Relaxed point defects in HgBe4Te5 (I-4)

Each is one defect in a periodic cell, named by the atoms that it adds and removes. Nearby atoms may have rearranged, and its site needn't be the most stable one. Unless it was free, the lattice is the bulk crystal's, which may come from another functional.

One interstitial H atom (Be20HHg5Te25, charge +1), loosely relaxed in r2SCAN+rVV10:
51
Lattice="0 9.1529 -5.8256 9.1529 0 -5.8256 -4.5764 -4.5764 -8.7384" pbc="T T T"
Be 3.696 1.773 -17.454
Te 5.606 2.608 -16.195
Te 0.02 4.613 -16.018
Te 2.012 1.052 -15.828
Be 0.928 2.84 -14.551
Be 2.808 -0.862 -14.547
Hg 4.583 4.604 -14.549
Te 1.031 -1.961 -13.291
Te -1.008 2.024 -13.306
Te 4.588 0.039 -13.102
Te 2.583 3.586 -12.923
Te 6.588 5.627 -12.922
Te -2.407 5.713 -12.79
Be 1.779 -3.6 -11.657
Be 7.389 3.698 -11.665
Be 1.781 5.512 -11.669
Be 5.481 -1.662 -11.577
Hg 0.02 0.033 -11.64
Be 3.666 1.811 -11.645
Be -1.731 3.624 -11.628
Be 5.469 7.397 -11.638
Te 3.576 -2.543 -10.373
Te 5.589 2.629 -10.396
Te 3.554 6.598 -10.381
Te 0.018 4.589 -10.201
Te -1.991 -0.986 -9.999
Te 7.189 -0.965 -9.988
Te 2.013 1.051 -10.01
Te 7.121 8.136 -9.952
Be -0.822 -2.729 -8.769
Be 2.833 -0.862 -8.754
Be 6.321 0.979 -8.772
Be 2.84 8.297 -8.772
Be -2.794 0.945 -8.739
Be 0.929 2.82 -8.717
Hg 4.588 4.606 -8.724
Be -0.904 6.348 -8.749
H -3.643 -4.007 -7.987
Te 1.061 -1.952 -7.462
Te -1.01 2.039 -7.47
Te 8.12 2.098 -7.512
Te 1.079 7.123 -7.514
Te 4.593 0.035 -7.28
Te 2.589 3.577 -7.091
Hg 8.641 -0.245 -6.235
Hg 0.023 0.055 -5.832
Be 3.684 1.803 -5.818
Be 1.784 5.49 -5.819
Te 0.01 4.601 -4.371
Te 2.02 1.052 -4.188
Be 0.953 2.837 -2.915

One interstitial H atom (Be20HHg5Te25, charge -1), loosely relaxed in r2SCAN+rVV10:
51
Lattice="0 9.1529 -5.8256 9.1529 0 -5.8256 -4.5764 -4.5764 -8.7384" pbc="T T T"
Be 3.691 1.747 -17.514
Te 5.604 2.538 -16.207
Te 0.055 4.561 -16.033
Te 2.022 0.992 -15.88
Be 2.814 -0.935 -14.624
Be 0.857 2.724 -14.575
Hg 4.447 4.436 -14.495
Te -1.081 2.034 -13.356
Te 1.055 -2.005 -13.294
Te 4.554 0.025 -13.155
Te -2.553 5.685 -12.956
Te 2.487 3.476 -12.88
Te 6.528 5.537 -12.921
Hg -0.036 0.097 -11.769
Be 1.813 -3.676 -11.676
Be 5.482 -1.69 -11.714
Be 7.407 3.641 -11.684
Be 1.832 5.488 -11.685
Be 3.673 1.745 -11.632
Be 5.54 7.371 -11.646
Be -2.054 4.373 -10.997
Te 3.619 -2.624 -10.397
Te 5.622 2.558 -10.391
Te 3.61 6.579 -10.396
Te 0.193 4.514 -10.171
Te 7.142 -0.981 -10.076
H -2.581 5.324 -10.07
Te -1.95 -1.031 -10.036
Te 2.013 0.929 -10.031
Te 7.215 8.135 -10.038
Be -1.569 5.928 -9.252
Be -0.854 -2.812 -8.754
Be 2.863 -0.962 -8.775
Be -2.785 0.883 -8.77
Hg 4.581 4.55 -8.752
Be 6.376 0.906 -8.743
Be 0.975 2.707 -8.718
Be 2.828 8.213 -8.707
Te 1.028 7.102 -7.552
Te 1.071 -2.01 -7.477
Te -0.992 1.962 -7.486
Te 8.184 1.956 -7.468
Te 4.613 -0.026 -7.289
Te 2.616 3.492 -7.109
Be 1.828 5.486 -5.918
Hg 0.146 9.032 -5.867
Hg 0.062 -0.015 -5.816
Be 3.716 1.744 -5.812
Te 0.033 4.554 -4.412
Te 2.047 0.999 -4.175
Be 0.935 2.799 -2.915

One interstitial H atom (Be20HHg5Te25, atomic moments summing to 0.6 μB), relaxed in r2SCAN+rVV10:
51
Lattice="0 9.1529 -5.8256 9.1529 0 -5.8256 -4.5764 -4.5764 -8.7384" pbc="T T T"
Be 3.648 1.753 -17.44
Te 5.587 2.573 -16.191
Te -0.015 4.586 -15.98
Te 1.987 1.022 -15.786
Be 2.797 -0.905 -14.535
Be 0.896 2.812 -14.523
Hg 4.571 4.562 -14.529
H -3.645 5.069 -13.689
Te 1.027 -2.007 -13.255
Te -1.04 2.001 -13.276
Te 4.578 0 -13.08
Te 2.56 3.556 -12.898
Te 6.574 5.591 -12.905
Te -2.266 5.76 -12.649
Hg 8.83 8.981 -11.875
Be 1.759 -3.673 -11.629
Be 5.504 -1.705 -11.552
Hg -0.013 -0.002 -11.624
Be 3.651 1.775 -11.629
Be -1.73 3.625 -11.592
Be 7.375 3.664 -11.646
Be 1.751 5.476 -11.634
Be 5.452 7.355 -11.62
Te 3.573 -2.593 -10.363
Te 5.572 2.593 -10.376
Te 3.532 6.56 -10.367
Te 0.023 4.524 -10.142
Te -2.013 -1.028 -9.971
Te 2.004 1.006 -9.989
Te 7.165 -0.974 -9.93
Te 7.051 8.076 -9.935
Be -0.847 -2.764 -8.706
Be 2.846 -0.906 -8.736
Be -2.813 0.913 -8.727
Be 6.319 0.966 -8.725
Be 0.937 2.774 -8.672
Hg 4.575 4.584 -8.705
Be -0.911 6.316 -8.725
Be 2.807 8.241 -8.736
Te 8.087 2.079 -7.499
Te 1.048 7.067 -7.51
Te 1.075 -1.975 -7.444
Te -1.02 1.991 -7.441
Te 4.587 0.004 -7.25
Te 2.594 3.536 -7.053
Hg 0.004 -0.003 -5.788
Be 3.676 1.762 -5.777
Be 1.762 5.469 -5.817
Te -0.006 4.578 -4.355
Te 2.005 1.019 -4.149
Be 0.911 2.81 -2.885
